Relaxed surfaces of CuSnMg (P4/nmm)

Miller indices refer to the conventional cell with roughly a = 4.2 Å, c = 6.5 Å. A slab's termination, or an adsorbate's site, needn't be the most stable one. Unless it was free, the lattice is the bulk crystal's, which may come from another functional.

A (001) slab (4 Cu, 4 Mg and 4 Sn atoms), relaxed in RPBE:
12
Lattice="4.3677 0 0 0 4.3677 0 0 0 24.4216" pbc="T T F"
Sn 1.092 1.092 7.158
Mg 3.276 3.276 7.307
Cu 3.276 1.092 8.993
Cu 1.092 3.276 8.993
Sn 3.276 3.276 10.689
Mg 1.092 1.092 10.758
Sn 1.092 1.092 13.732
Mg 3.276 3.276 13.664
Cu 3.276 1.092 15.429
Cu 1.092 3.276 15.429
Mg 1.092 1.092 17.115
Sn 3.276 3.276 17.264

A (001) slab with H added as an adsorbate (8 Cu, 1 H, 8 Mg and 8 Sn atoms), relaxed in RPBE with the first 16 atoms held:
25
Lattice="4.3677 4.3677 0 -4.3677 4.3677 0 0 0 24.4216" pbc="T T F"
Sn 1.092 1.092 5.908
Sn 1.092 5.46 5.908
Mg -1.092 3.276 6.057
Mg 3.276 3.276 6.057
Cu -1.092 1.092 7.743
Cu -3.276 3.276 7.743
Cu 1.092 3.276 7.743
Cu -1.092 5.46 7.743
Sn -1.092 3.276 9.439
Sn 3.276 3.276 9.439
Mg 1.092 1.092 9.508
Mg 1.092 5.46 9.508
Mg -1.092 3.276 12.414
Mg 3.276 3.276 12.414
Sn 1.092 1.092 12.482
Sn 1.092 5.46 12.482
Cu -1.092 1.272 14.24
Cu -3.096 3.276 14.239
Cu 0.91 3.276 14.241
Cu -1.092 5.279 14.24
Sn 3.276 3.276 15.737
Mg -3.276 5.458 15.845
Mg 1.092 5.461 15.845
Sn -1.091 3.276 16.297
H 3.272 3.276 17.52

A (001) slab with H added as an adsorbate (8 Cu, 1 H, 8 Mg and 8 Sn atoms), relaxed in RPBE with the first 16 atoms held:
25
Lattice="4.3677 4.3677 0 -4.3677 4.3677 0 0 0 24.4216" pbc="T T F"
Sn 1.092 1.092 5.908
Sn 1.092 5.46 5.908
Mg -1.092 3.276 6.057
Mg 3.276 3.276 6.057
Cu -1.092 1.092 7.743
Cu -3.276 3.276 7.743
Cu 1.092 3.276 7.743
Cu -1.092 5.46 7.743
Sn -1.092 3.276 9.439
Sn 3.276 3.276 9.439
Mg 1.092 1.092 9.508
Mg 1.092 5.46 9.508
Mg -1.092 3.276 12.414
Mg 3.276 3.276 12.414
Sn 1.092 1.092 12.482
Sn 1.092 5.46 12.482
Cu -1.042 1.309 14.244
Cu 0.999 3.233 14.201
Cu -3.059 3.326 14.244
Cu -1.135 5.366 14.201
Sn 3.294 3.294 15.79
Mg 1.098 5.466 15.774
Mg 1.164 1.164 16.075
Sn -1.046 3.321 16.231
H 2.518 2.518 17.298
